Relaxed structures: BaAl4O7

One point defect at a time was put into BaAl4O7: O vacancy (site 3 of 4); Al vacancy (site 2 of 2). The perfect cell has 48 atoms. Its lattice was held, and the atoms relaxed.

BaAl4O7 (C2/c), relaxed in r2SCAN+D3(BJ):
{"group": "C2/c", "cell": {"a": 13.158, "b": 9.218, "c": 5.597, "beta": 104.42}, "sites": [["Al", "8f", 0.124, 0.4353, 0.2848], ["Al", "8f", 0.1734, 0.0853, 0.2938], ["Ba", "4e", 0, 0.198, 0.75], ["O", "4e", 0, 0.4928, 0.75], ["O", "8f", 0.1244, 0.0296, 0.5416], ["O", "8f", 0.1336, 0.2585, 0.1954], ["O", "8f", 0.1877, 0.4477, 0.6096]]}

A neutral O vacancy (site 3 of 4) in BaAl4O7 (C2/c), 48-atom cell, relaxed in HSE06:
47
Lattice="-5.1927 -4.6172 -5.429 -5.1927 4.6172 -5.429 8.0307 4.6172 -5.44" pbc="T T T"
O -1.474 4.86 -13.389
O -1.682 2.269 -12.34
Al -1.212 3.895 -11.95
O -5.213 2.232 -11.906
O 1.324 6.854 -11.928
O 0.496 4.161 -11.46
O 1.254 0.264 -11.087
O -2.181 4.594 -10.66
O -1.436 0.306 -10.274
Al 0.227 0.756 -9.758
Al -5.699 -0.63 -9.683
Al 0.861 4.033 -9.694
O -4.067 -0.094 -9.51
Ba -4.022 2.817 -9.533
O 2.466 4.665 -9.525
Ba 2.493 7.416 -9.502
Al -2.497 -0.835 -9.296
Al -8.489 0.777 -9.271
Al 4.063 4.025 -9.34
O 0.564 2.385 -9.25
Al -1.907 5.621 -9.236
O -6.793 0.465 -8.741
O -0.21 5.131 -8.74
O 0.558 -0.254 -8.354
O -2.879 4.923 -7.931
O 4.466 4.205 -7.583
O -2.134 -0.497 -7.534
O -2.978 2.244 -7.098
Al -0.443 -0.795 -7.016
Al -6.427 0.607 -6.971
Al 6.152 3.838 -7.044
Al 0.188 5.215 -6.979
Ba 1.724 1.815 -6.877
Ba -4.848 -2.794 -6.78
O -4.834 -0.04 -6.795
O 1.766 4.52 -6.829
Al -3.237 0.602 -6.628
Al -2.593 3.849 -6.564
Al 3.338 5.199 -6.579
O -0.904 4.149 -6.018
O -0.152 0.269 -5.651
O -3.596 4.353 -5.222
O -2.862 0.463 -4.857
O -3.719 -2.237 -4.341
Al -1.169 0.76 -4.314
O -0.812 2.362 -3.774
O -0.865 -0.295 -2.945

A neutral O vacancy (site 3 of 4) in BaAl4O7 (C2/c), 48-atom cell, relaxed in PBEsol:
47
Lattice="-5.178 -4.6143 -5.4105 -5.178 4.6143 -5.4105 8.0389 4.6143 -5.4511" pbc="T T T"
O -1.467 4.875 -13.364
O -1.68 2.264 -12.352
Al -1.2 3.886 -11.931
O 1.363 6.845 -11.883
O -5.167 2.225 -11.847
O 0.513 4.14 -11.439
O 1.301 0.278 -11.08
O -2.179 4.58 -10.636
O -1.405 0.309 -10.27
Al 0.26 0.759 -9.749
Al 0.882 4.041 -9.664
Al -5.669 -0.614 -9.639
O -4.04 -0.024 -9.489
Ba -3.996 2.831 -9.513
O 2.485 4.714 -9.522
Ba 2.512 7.426 -9.494
Al 4.08 4.036 -9.359
Al -2.483 -0.829 -9.299
Al -8.478 0.783 -9.239
O 0.591 2.387 -9.209
Al -1.903 5.632 -9.219
O -6.778 0.478 -8.704
O -0.2 5.144 -8.721
O 0.599 -0.269 -8.349
O -2.881 4.935 -7.909
O 4.489 4.192 -7.596
O -2.11 -0.515 -7.528
O -2.973 2.238 -7.115
Al 6.179 3.83 -7.051
Al -0.413 -0.804 -7.008
Al 0.205 5.2 -6.954
Al -6.407 0.595 -6.927
Ba 1.739 1.796 -6.872
Ba -4.829 -2.808 -6.76
O -4.817 -0.093 -6.774
O 1.778 4.463 -6.833
Al -3.222 0.591 -6.634
Al 3.346 5.184 -6.599
Al -2.591 3.841 -6.549
O -0.897 4.134 -5.998
O -0.117 0.282 -5.65
O -3.605 4.334 -5.202
O -2.84 0.48 -4.855
O -3.724 -2.231 -4.359
Al -1.141 0.767 -4.307
O -0.775 2.366 -3.738
O -0.834 -0.311 -2.945

A neutral O vacancy (site 3 of 4) in BaAl4O7 (C2/c), 48-atom cell, relaxed in r2SCAN:
47
Lattice="-5.1938 -4.6235 -5.4412 -5.1938 4.6235 -5.4412 8.0083 4.6235 -5.4292" pbc="T T T"
O -1.496 4.867 -13.4
O -1.701 2.273 -12.343
Al -1.233 3.901 -11.961
O -5.236 2.235 -11.921
O 1.29 6.86 -11.931
O 0.479 4.16 -11.476
O 1.236 0.264 -11.091
O -2.197 4.603 -10.669
O -1.454 0.309 -10.274
Al 0.21 0.756 -9.76
Al -5.71 -0.635 -9.708
Al 0.837 4.036 -9.708
O -4.076 -0.11 -9.523
Ba -4.024 2.802 -9.548
O 2.445 4.657 -9.527
Ba 2.475 7.409 -9.501
Al -2.505 -0.844 -9.298
Al -8.491 0.779 -9.295
O 0.532 2.391 -9.257
Al 4.043 4.028 -9.33
Al -1.922 5.633 -9.247
O -6.792 0.473 -8.768
O -0.222 5.146 -8.754
O 0.548 -0.254 -8.357
O -2.889 4.928 -7.941
O 4.444 4.208 -7.572
O -2.144 -0.503 -7.535
O -2.977 2.244 -7.106
Al -0.451 -0.794 -7.016
Al -6.431 0.611 -6.997
Al 6.132 3.843 -7.034
Al 0.172 5.226 -6.991
Ba 1.713 1.835 -6.88
Ba -4.854 -2.782 -6.791
O -4.838 -0.029 -6.809
O 1.751 4.541 -6.83
Al -3.239 0.604 -6.63
Al -2.601 3.854 -6.576
Al 3.324 5.209 -6.567
O -0.909 4.148 -6.032
O -0.157 0.273 -5.654
O -3.601 4.358 -5.231
O -2.867 0.468 -4.858
O -3.713 -2.239 -4.349
Al -1.172 0.761 -4.314
O -0.834 2.368 -3.775
O -0.864 -0.299 -2.948

A neutral O vacancy (site 3 of 4) in BaAl4O7 (C2/c), 48-atom cell, relaxed in r2SCAN+D3(BJ):
47
Lattice="-5.1782 -4.6092 -5.4272 -5.1782 4.6092 -5.4272 7.9801 4.6092 -5.4113" pbc="T T T"
O -1.498 4.862 -13.361
O -1.705 2.266 -12.314
O -5.227 2.224 -11.877
Al -1.235 3.89 -11.929
O 1.276 6.835 -11.884
O 0.474 4.136 -11.447
O 1.234 0.27 -11.061
O -2.197 4.588 -10.638
O -1.451 0.311 -10.243
Al -5.695 -0.631 -9.682
Al 0.21 0.755 -9.729
Al 0.83 4.027 -9.681
O -4.063 -0.103 -9.499
Ba -4.008 2.788 -9.526
O 2.433 4.65 -9.501
Ba 2.466 7.384 -9.474
Al -2.498 -0.845 -9.273
Al -8.467 0.78 -9.274
Al 4.028 4.019 -9.303
O 0.526 2.386 -9.222
Al -1.922 5.625 -9.224
O -6.77 0.482 -8.748
O -0.223 5.141 -8.732
O 0.549 -0.261 -8.334
O -2.884 4.921 -7.917
O -2.139 -0.51 -7.512
O 4.428 4.189 -7.549
O -2.974 2.235 -7.095
Al -0.449 -0.794 -6.994
Al -6.413 0.606 -6.978
Al 6.112 3.828 -7.011
Al 0.167 5.208 -6.972
Ba 1.705 1.833 -6.856
Ba -4.84 -2.772 -6.772
O -4.824 -0.037 -6.791
O 1.743 4.52 -6.812
Al -3.23 0.6 -6.613
Al -2.597 3.839 -6.56
Al 3.311 5.191 -6.548
O -0.907 4.124 -6.018
O -0.154 0.28 -5.64
O -3.594 4.338 -5.215
O -2.859 0.476 -4.843
O -3.699 -2.228 -4.35
Al -1.167 0.76 -4.299
O -0.836 2.364 -3.752
O -0.856 -0.308 -2.943

A neutral Al vacancy (site 2 of 2) in BaAl4O7 (C2/c), 48-atom cell, spin-polarized, relaxed in HSE06:
47
Lattice="-5.1927 -4.6172 -5.429 -5.1927 4.6172 -5.429 8.0307 4.6172 -5.44" pbc="T T T"
O -1.686 4.865 -13.24
O -1.505 2.21 -12.505
O -5.201 2.251 -11.951
Al -1.148 3.78 -11.902
O 1.436 6.88 -11.894
O 0.508 4.213 -11.451
O 1.244 0.298 -11.099
O -2.191 4.276 -10.604
O -1.42 0.455 -10.263
Al 0.267 0.827 -9.752
Al 0.905 4.074 -9.702
Al -5.742 -0.563 -9.648
O -4.1 0.029 -9.522
Ba -4.214 2.739 -9.481
O 2.461 4.795 -9.473
Ba 2.454 7.484 -9.458
Al -2.522 -0.623 -9.326
Al 4.034 4.14 -9.296
Al -1.887 5.382 -9.283
O 0.634 2.438 -9.239
O -6.735 0.505 -8.726
O -0.2 5.105 -8.729
O 0.55 -0.203 -8.357
O -2.869 4.864 -7.94
O -2.142 -0.527 -7.557
O 4.481 4.143 -7.566
O -2.913 2.167 -7.14
Al -0.44 -0.777 -7.037
Al -6.412 0.633 -7.03
Al 6.175 3.828 -7.024
Al 0.219 5.231 -6.976
Ba -4.817 -2.834 -6.846
Ba 1.69 1.892 -6.755
O 1.804 4.567 -6.797
O -4.833 -0.08 -6.732
Al -2.478 3.761 -6.656
Al -3.24 0.552 -6.615
Al 3.395 5.206 -6.588
O -0.87 4.146 -6.034
O -0.172 0.258 -5.655
O -3.674 4.088 -5.37
O -2.838 0.443 -4.846
O -4.166 -2.163 -4.371
O 2.925 2.362 -4.391
Al -1.153 0.788 -4.316
O -0.732 2.378 -3.82
O -0.878 -0.259 -2.936

A neutral Al vacancy (site 2 of 2) in BaAl4O7 (C2/c), 48-atom cell, spin-polarized, relaxed in PBEsol:
47
Lattice="-5.178 -4.6143 -5.4105 -5.178 4.6143 -5.4105 8.0389 4.6143 -5.4511" pbc="T T T"
O -1.59 4.899 -13.208
O -1.438 2.193 -12.536
O -5.161 2.253 -11.88
Al -1.101 3.778 -11.932
O 1.454 6.882 -11.807
O 0.563 4.17 -11.42
O 1.246 0.336 -11.105
O -2.162 4.244 -10.612
O -1.422 0.469 -10.26
O 3.713 2.411 -9.816
Al 0.27 0.837 -9.743
Al 0.922 4.068 -9.663
Al -5.734 -0.585 -9.64
O -4.086 0.035 -9.522
Ba -4.172 2.763 -9.456
O 2.492 4.834 -9.464
Ba 2.597 7.596 -9.462
Al -2.494 -0.638 -9.326
Al 4.048 4.048 -9.309
Al -1.877 5.375 -9.29
O 0.601 2.444 -9.175
O -6.627 0.571 -8.675
O -0.188 5.127 -8.721
O 0.574 -0.221 -8.367
O -2.879 4.85 -7.961
O -2.121 -0.536 -7.552
O 4.485 4.083 -7.568
O -2.914 2.174 -7.11
Al -0.403 -0.772 -7.022
Al 6.187 3.817 -7.02
Al 0.21 5.23 -6.964
Al -6.417 0.65 -6.942
Ba 1.822 1.829 -6.858
Ba -4.799 -2.886 -6.76
O 1.813 4.541 -6.829
O -4.818 -0.081 -6.696
Al -3.194 0.549 -6.588
Al -2.532 3.796 -6.601
Al 3.422 5.196 -6.618
O -0.878 4.146 -6.024
O -0.129 0.285 -5.646
O -3.693 4.211 -5.352
O -2.817 0.387 -4.829
O 2.918 2.352 -4.446
Al -1.131 0.776 -4.295
O -0.785 2.38 -3.758
O -0.851 -0.297 -2.925

A neutral Al vacancy (site 2 of 2) in BaAl4O7 (C2/c), 48-atom cell, spin-polarized, relaxed in r2SCAN:
47
Lattice="-5.1938 -4.6235 -5.4412 -5.1938 4.6235 -5.4412 8.0083 4.6235 -5.4292" pbc="T T T"
O -1.608 4.866 -13.273
O -1.501 2.198 -12.516
O -5.213 2.26 -11.971
Al -1.138 3.777 -11.934
O 1.404 6.887 -11.89
O 0.515 4.191 -11.455
O 1.215 0.306 -11.106
O -2.19 4.294 -10.643
O -1.452 0.462 -10.258
Al 0.24 0.832 -9.756
O 3.692 2.454 -9.756
Al -5.769 -0.576 -9.681
Al 0.888 4.075 -9.704
O -4.132 0.019 -9.53
Ba -4.2 2.743 -9.503
O 2.445 4.801 -9.475
Ba 2.472 7.509 -9.456
Al -2.548 -0.628 -9.328
Al 4.008 4.12 -9.274
Al -1.898 5.392 -9.306
O 0.58 2.446 -9.233
O -6.757 0.513 -8.746
O -0.212 5.124 -8.744
O 0.545 -0.2 -8.367
O -2.883 4.856 -7.969
O -2.152 -0.523 -7.562
O 4.456 4.127 -7.545
O -2.928 2.175 -7.12
Al -0.443 -0.767 -7.041
Al -6.427 0.636 -7.035
Al 6.156 3.832 -7.013
Al 0.203 5.244 -6.99
Ba -4.821 -2.828 -6.843
O -4.842 -0.066 -6.762
Ba 1.769 1.883 -6.824
O 1.787 4.579 -6.799
Al -2.499 3.78 -6.654
Al -3.246 0.552 -6.611
Al 3.38 5.209 -6.575
O -0.885 4.162 -6.046
O -0.164 0.271 -5.661
O -3.665 4.141 -5.36
O -2.84 0.403 -4.848
O 2.908 2.368 -4.391
Al -1.156 0.781 -4.321
O -0.79 2.383 -3.815
O -0.876 -0.268 -2.939

A neutral Al vacancy (site 2 of 2) in BaAl4O7 (C2/c), 48-atom cell, spin-polarized, relaxed in r2SCAN+D3(BJ):
47
Lattice="-5.1782 -4.6092 -5.4272 -5.1782 4.6092 -5.4272 7.9801 4.6092 -5.4113" pbc="T T T"
O -1.56 4.854 -13.251
O -1.493 2.184 -12.494
O -5.199 2.255 -11.927
Al -1.128 3.758 -11.909
O 1.395 6.863 -11.841
O 0.521 4.162 -11.421
O 1.207 0.317 -11.078
O -2.181 4.28 -10.625
O -1.456 0.469 -10.226
Al -5.767 -0.57 -9.654
Al 0.234 0.834 -9.726
O 3.633 2.433 -9.708
Al 0.882 4.065 -9.671
O -4.131 0.024 -9.498
Ba -4.179 2.736 -9.48
O 2.438 4.791 -9.447
Ba 2.47 7.487 -9.428
Al -2.549 -0.625 -9.304
Al -1.896 5.378 -9.288
O 0.558 2.445 -9.191
Al 3.992 4.093 -9.242
O -6.755 0.526 -8.724
O -0.213 5.123 -8.722
O 0.551 -0.204 -8.346
O -2.881 4.842 -7.954
O -2.146 -0.528 -7.542
O 4.438 4.096 -7.517
O -2.924 2.167 -7.098
Al -0.438 -0.76 -7.019
Al -6.411 0.633 -7.015
Al 6.137 3.818 -6.987
Al 0.199 5.229 -6.968
Ba -4.807 -2.814 -6.824
Ba 1.795 1.873 -6.828
O 1.778 4.558 -6.778
O -4.83 -0.072 -6.749
Al -3.237 0.545 -6.594
Al -2.499 3.771 -6.636
Al 3.367 5.188 -6.556
O -0.889 4.149 -6.028
O -0.155 0.285 -5.648
O -3.655 4.148 -5.341
O -2.83 0.384 -4.836
O 2.892 2.364 -4.391
Al -1.151 0.779 -4.307
O -0.815 2.382 -3.789
O -0.867 -0.274 -2.932
